Relaxed point defects in NiTaWO6 (P42nm)

Each is one defect in a periodic cell, named by the atoms that it adds and removes. Nearby atoms may have rearranged, and its site needn't be the most stable one. Unless it was free, the lattice is the bulk crystal's, which may come from another functional.

One O vacancy (Ni8O47Ta8W8, net moment 0.3 μB), relaxed in r2SCAN:
71
Lattice="9.3176 0 0 0 -9.3176 0 -4.6588 0 -9.1201" pbc="T T T"
Ni -4.632 -9.302 -9.092
O 1.424 -7.925 -9.097
O -1.415 -6.087 -9.112
O 3.262 -6.061 -9.107
Ni -0.009 -4.674 -9.1
Ni 4.666 -4.659 -9.081
O -3.253 -3.239 -9.101
O -1.388 -1.398 -9.104
O 3.256 -1.407 -9.114
Ni 0.01 0 -9.086
W 2.291 -2.377 -7.66
W 2.319 -6.955 -7.609
W -2.259 -6.925 -7.592
W -2.286 -2.346 -7.605
O 3.765 -8.304 -7.481
O 0.952 -5.64 -7.517
O -0.972 -3.714 -7.518
O 3.676 -3.678 -7.517
O 0.989 -0.991 -7.516
O -3.637 -0.902 -7.481
O -1.032 -8.359 -7.447
O -3.693 -5.699 -7.449
O 1.412 -7.951 -6.15
O 6.033 -3.257 -6.154
O -1.394 -6.06 -6.101
O 3.247 -6.021 -6.137
O 1.392 -3.274 -6.128
O -1.355 -1.422 -6.132
O 3.221 -1.445 -6.082
Ta 4.526 -0.141 -6.07
Ta 0.025 -4.643 -5.965
Ta 4.651 -4.649 -5.975
Ta 0.019 -0.015 -5.98
O -0.94 -8.386 -4.557
O 3.808 -8.363 -4.607
Ni -2.312 -6.98 -4.615
Ni 2.362 -6.987 -4.551
O 5.599 -5.607 -4.557
O 5.616 -0.866 -4.607
O 0.939 -5.599 -4.538
O -0.937 -3.733 -4.538
O 3.726 -3.731 -4.525
Ni 2.307 -2.36 -4.489
Ni 6.984 -2.32 -4.548
O 0.935 -0.941 -4.526
W 4.685 -9.3 -3.059
O 1.369 -7.965 -2.987
O 6.04 -7.954 -2.98
O 3.317 -6.019 -2.968
W 0.001 -4.666 -3.026
W 4.671 -4.675 -3.035
O 6.018 -3.301 -2.968
O -1.362 -1.36 -2.979
O 3.327 -1.34 -2.967
W -0.021 -0.01 -3.042
O -1.334 -6 -2.918
O 1.36 -3.298 -2.947
O 3.75 -8.374 -1.573
O 8.397 -8.386 -1.568
O 0.958 -5.585 -1.561
O 5.594 -5.603 -1.561
O 3.726 -3.725 -1.577
O 8.394 -3.707 -1.562
O 0.944 -0.926 -1.583
O 5.613 -0.924 -1.575
Ta 2.299 -7.038 -1.506
Ta 6.992 -6.995 -1.462
Ta 2.341 -2.325 -1.453
Ta 6.995 -2.321 -1.476
O 1.442 -7.891 -0.002
O 6.045 -3.275 -0.012
